Relaxed structures: I4/mcm TlInSe2(211) on I-42d CuGaSe2(101)

1 cell of TlInSe2(211) on 2 of CuGaSe2(101), with [1-1-1] along [11-1]; the film is strained by +4.1% and −5.0% in the plane and +1.4% along its normal. The learned potential PET-MAD placed the film on the substrate, for up to three pairs of terminations. DFT then relaxed up to 6 Å on each side of the interface, with the rest of the substrate held and the rest of the film rigid, and the same atoms of each slab alone.

The interface (20 Cu, 20 Ga, 14 In, 68 Se and 14 Tl atoms), relaxed in r2SCAN+rVV10:
136
Lattice="-2.7971 6.1885 0 -8.3915 -6.1885 0 0 0 60.48" pbc="T T F"
Se -7.374 1.667 6.91
Se -1.78 1.667 6.91
Cu -8.472 -5.806 7.601
Cu -5.675 0.382 7.601
Cu -8.714 -3.24 8.196
Cu -5.917 2.949 8.196
Se -9.686 -0.962 8.493
Se -4.092 -0.962 8.493
Ga -8.307 1.01 9.002
Ga -2.712 1.01 9.002
Se -6.971 -3.348 9.747
Se -4.174 2.841 9.747
Ga -5.59 -1.436 10.343
Ga -2.793 4.752 10.343
Se -6.996 0.419 10.982
Se -1.402 0.419 10.982
Cu -8.397 -3.923 11.585
Cu -5.6 2.265 11.585
Se -9.768 -2.063 12.209
Se -4.174 -2.063 12.209
Cu -8.392 -0.199 12.833
Cu -2.797 -0.199 12.833
Se -6.993 -4.535 13.437
Se -4.196 1.654 13.437
Ga -5.594 -2.662 14.08
Ga -2.797 3.527 14.08
Se -7.014 -0.798 14.704
Se -1.42 -0.798 14.704
Ga -8.392 -5.124 15.328
Ga -5.594 1.065 15.328
Se -6.993 2.938 15.971
Se -1.399 2.938 15.971
Cu -8.392 -1.397 16.575
Cu -2.797 -1.397 16.575
Se -9.768 0.466 17.199
Se -4.174 0.466 17.199
Cu -5.594 -3.859 17.823
Cu -2.797 2.329 17.823
Se -6.993 -2.006 18.427
Se -4.196 4.183 18.427
Ga -5.594 -0.133 19.07
Ga -2.797 6.055 19.07
Se -7.014 1.73 19.694
Se -1.42 1.73 19.694
Ga -8.392 -2.595 20.318
Ga -5.594 3.593 20.318
Se -9.79 -0.722 20.961
Se -4.196 -0.722 20.961
Cu -8.392 1.131 21.566
Cu -2.797 1.131 21.566
Se -6.971 -3.194 22.189
Se -4.174 2.994 22.189
Cu -5.594 -1.331 22.813
Cu -2.797 4.858 22.813
Se -6.993 0.523 23.418
Se -1.399 0.523 23.418
Ga -8.392 -3.793 24.061
Ga -5.594 2.396 24.061
Se -9.812 -1.93 24.684
Se -4.217 -1.93 24.684
Ga -8.392 -0.066 25.308
Ga -2.797 -0.066 25.308
Se -4.15 1.841 25.934
Se -7.013 -4.404 25.978
Cu -5.608 -2.556 26.523
Cu -2.7 3.661 26.666
Se -6.998 -0.703 27.133
Se -1.33 -0.632 27.167
Cu -5.642 1.173 27.659
Cu -8.303 -5 27.939
Se -6.935 3.07 28.321
Se -1.385 2.989 28.589
Ga -2.731 -1.27 29.026
Ga -8.429 -1.206 29.016
Se -4.275 0.6 29.507
Se -9.754 0.615 29.86
Ga -5.506 -3.694 30.211
Ga -2.994 2.473 30.439
Se -6.835 -1.744 30.75
Se -4.062 4.567 30.845
In -5.266 0.39 32.069
Se -6.855 2.564 32.205
Se -2.914 1.45 32.705
Tl -9.018 -2.22 32.767
Se -7.828 -5.16 33.397
Tl -3.928 4.274 33.976
Se -6.505 -0.772 34.137
In -8.143 1.276 34.115
In -8.194 -4.322 35.816
Tl -3.787 -1.169 35.953
Se -9.608 -2.118 36.087
Se -5.721 -4.01 36.558
Se -5.027 2.106 36.582
Se -1.236 0.226 37.265
Tl -6.881 -0.679 37.4
In -2.62 2.425 37.519
In -5.578 2.856 39.023
Tl -9.737 -0.169 39.071
Se -4.129 -1.116 39.318
Se -7.973 -3.044 39.797
Se -3.166 3.122 39.956
Se -7.009 1.194 40.437
In -5.562 -2.779 40.73
Tl -1.408 0.238 40.681
In -8.479 -2.363 42.261
Tl -4.247 0.801 42.309
Se -9.827 -0.147 42.556
Se -5.279 4.114 43.035
Se -6.067 -2.097 43.194
Se -1.518 2.164 43.675
Tl -7.106 1.208 43.919
In -2.869 4.379 43.968
Tl -7.148 -4.418 45.547
In -2.988 -1.393 45.499
Se -4.337 0.823 45.794
Se -8.18 -1.104 46.273
Se -3.374 5.061 46.432
Se -4.419 -3.055 46.913
In -5.77 -0.839 47.206
Tl -1.616 2.177 47.157
In -8.687 -0.423 48.737
Tl -4.455 2.741 48.785
Se -7.277 -4.412 49.043
Se -2.73 -0.165 49.481
Se -6.291 -0.088 49.648
Se -10.111 -2.117 50.13
Tl -4.563 -2.762 50.333
In -0.317 0.072 50.395
In -3.228 0.502 51.982
Tl -7.365 -2.922 52.129
Se -4.692 2.652 52.198
In -6.337 0.731 52.789
Se -0.831 0.75 52.865
Se -8.752 0.788 53.138
Se -4.707 -1.191 53.27
Tl -2.01 4.332 53.552

The strained slab of I4/mcm TlInSe2(211) alone (14 In, 28 Se and 14 Tl atoms), relaxed in r2SCAN+rVV10:
56
Lattice="-2.7971 6.1885 0 -8.3915 -6.1885 0 0 0 34.56" pbc="T T F"
Tl -9.323 -2.294 6.978
Se -6.6 3.26 7.135
Se -2.573 1.284 7.323
Se -7.673 -4.866 7.514
In -4.989 1.333 7.649
Se -6.632 -0.598 8.19
Tl -3.921 4.963 8.231
In -8.079 1.564 8.417
In -8.182 -4.229 9.994
Tl -3.926 -1.352 10.059
Se -9.574 -2.03 10.254
Se -4.996 2.146 10.741
Se -5.775 -3.977 10.92
Se -1.225 0.258 11.348
Tl -6.857 -0.673 11.555
In -2.595 2.465 11.662
Tl -9.735 -0.168 13.244
In -5.575 2.856 13.196
Se -4.127 -1.116 13.491
Se -7.97 -3.043 13.97
Se -3.164 3.123 14.13
Se -7.006 1.195 14.611
In -5.56 -2.778 14.904
Tl -1.406 0.239 14.854
In -8.476 -2.362 16.435
Tl -4.245 0.802 16.483
Se -9.825 -0.146 16.729
Se -5.277 4.115 17.209
Se -6.065 -2.096 17.368
Se -1.516 2.165 17.849
Tl -7.104 1.208 18.093
In -2.867 4.38 18.142
Tl -7.146 -4.417 19.721
In -2.986 -1.393 19.673
Se -4.335 0.824 19.967
Se -8.178 -1.104 20.447
Se -3.372 5.062 20.606
Se -4.417 -3.054 21.087
Tl -1.614 2.178 21.331
In -5.768 -0.839 21.38
In -8.684 -0.423 22.911
Tl -4.452 2.741 22.959
Se -7.274 -4.411 23.216
Se -2.727 -0.164 23.654
Se -6.289 -0.087 23.822
Se -10.109 -2.117 24.303
Tl -4.561 -2.761 24.507
In -0.315 0.073 24.569
In -3.226 0.503 26.156
Tl -7.362 -2.921 26.303
Se -4.689 2.653 26.371
In -6.334 0.732 26.963
Se -0.829 0.751 27.039
Se -8.749 0.788 27.312
Se -4.704 -1.19 27.444
Tl -2.008 4.333 27.726

The interface (20 Cu, 20 Ga, 14 In, 68 Se and 14 Tl atoms), relaxed in r2SCAN+rVV10:
136
Lattice="-2.7971 6.1885 0 -8.3915 -6.1885 0 0 0 60.48" pbc="T T F"
Se -9.774 -0.883 6.993
Se -4.179 -0.883 6.993
Se -7.077 -3.274 8.004
Se -4.28 2.914 8.004
Ga -8.784 0.838 8.181
Ga -3.19 0.838 8.181
Ga -5.606 -1.532 8.777
Ga -2.809 4.657 8.777
Se -6.907 0.423 9.557
Se -1.313 0.423 9.557
Cu -8.279 -3.852 9.997
Cu -5.482 2.336 9.997
Se -9.787 -2.083 10.694
Se -4.193 -2.083 10.694
Cu -8.424 -0.21 11.31
Cu -2.83 -0.21 11.31
Se -6.998 -4.522 11.928
Se -4.201 1.666 11.928
Ga -5.594 -2.662 12.569
Ga -2.797 3.527 12.569
Se -7.014 -0.798 13.193
Se -1.42 -0.798 13.193
Ga -8.392 -5.124 13.817
Ga -5.594 1.065 13.817
Se -6.993 2.938 14.46
Se -1.399 2.938 14.46
Cu -8.392 -1.397 15.064
Cu -2.797 -1.397 15.064
Se -9.768 0.466 15.688
Se -4.174 0.466 15.688
Cu -5.594 -3.859 16.312
Cu -2.797 2.329 16.312
Se -6.993 -2.006 16.916
Se -4.196 4.183 16.916
Ga -5.594 -0.133 17.559
Ga -2.797 6.055 17.559
Se -7.014 1.73 18.183
Se -1.42 1.73 18.183
Ga -8.392 -2.595 18.807
Ga -5.594 3.593 18.807
Se -9.79 -0.722 19.45
Se -4.196 -0.722 19.45
Cu -8.392 1.131 20.055
Cu -2.797 1.131 20.055
Se -6.971 -3.194 20.678
Se -4.174 2.994 20.678
Cu -5.594 -1.331 21.302
Cu -2.797 4.858 21.302
Se -6.993 0.523 21.907
Se -1.399 0.523 21.907
Ga -8.392 -3.793 22.55
Ga -5.594 2.396 22.55
Se -9.812 -1.93 23.173
Se -4.217 -1.93 23.173
Ga -8.392 -0.066 23.797
Ga -2.797 -0.066 23.797
Se -6.993 -4.382 24.44
Se -4.196 1.806 24.44
Cu -5.594 -2.529 25.045
Cu -2.797 3.66 25.045
Se -6.971 -0.665 25.669
Se -1.377 -0.665 25.669
Cu -8.377 -4.998 26.312
Cu -5.586 1.193 26.323
Se -7.009 3.043 26.908
Se -1.409 3.044 26.86
Ga -8.424 -1.273 27.482
Ga -2.75 -1.322 27.56
Se -4.103 0.598 28.12
Se -9.825 0.567 28.205
Ga -5.609 -3.753 28.809
Ga -2.677 2.451 28.841
Se -7.086 -1.864 29.401
Cu -5.894 0.155 29.498
Se -4.149 4.316 29.482
Cu -10.96 -0.121 30.21
Se -1.327 1.752 30.639
Se -6.944 1.882 30.679
Cu -9.039 -2.174 30.915
Cu -5.619 3.796 31.337
Se -10.19 -0.685 32.414
In -7.734 0.007 32.46
Tl -3.743 2.227 32.603
Se -6.502 -2.366 32.713
Se -2.701 -0.86 33.175
Tl -8.937 -3.95 33.739
Se -6.312 1.232 34.287
In -5.075 -1.077 34.377
In -4.785 4.55 35.604
Tl -6.364 -4.56 35.861
Se -3.309 2.437 35.949
Se -7.941 -1.707 36.517
Se -4.329 -1.839 36.739
Se -0.596 0.097 36.998
In -1.973 4.137 37.407
Tl -6.101 1.103 37.456
In -7.4 -2.468 38.94
Tl -3.241 0.556 38.988
Se -8.849 1.504 39.234
Se -5.005 3.431 39.714
Se -9.812 -2.734 39.873
Se -5.969 -0.807 40.354
In -4.618 -3.022 40.647
Tl -0.381 0.149 40.598
Tl -8.731 -0.414 42.226
In -4.499 2.75 42.178
Se -3.151 0.534 42.473
Se -7.698 -3.727 42.952
Se -6.911 2.484 43.111
Se -3.068 4.412 43.592
Tl -5.871 -0.82 43.836
In -1.717 2.196 43.885
In -7.192 -4.408 45.416
Tl -3.033 -1.383 45.464
Se -8.641 -0.436 45.711
Se -4.797 1.492 46.19
Se -1.212 1.514 46.349
Se -5.761 -2.746 46.83
In -7.208 1.227 47.123
Tl -2.97 4.399 47.074
Tl -8.523 -2.353 48.702
In -4.291 0.811 48.654
Se -2.904 -1.39 48.96
Se -10.248 0.552 49.397
Se -6.686 0.475 49.565
Se -2.867 2.505 50.047
Tl -5.617 -3.039 50.25
In -1.472 0.315 50.312
In -9.749 -0.114 51.899
Tl -5.613 3.309 52.046
Se -8.286 -2.265 52.114
In -6.641 -0.344 52.706
Se -0.958 -0.363 52.782
Se -4.226 -0.4 53.055
Se -8.271 1.578 53.187
Tl -2.576 2.244 53.469
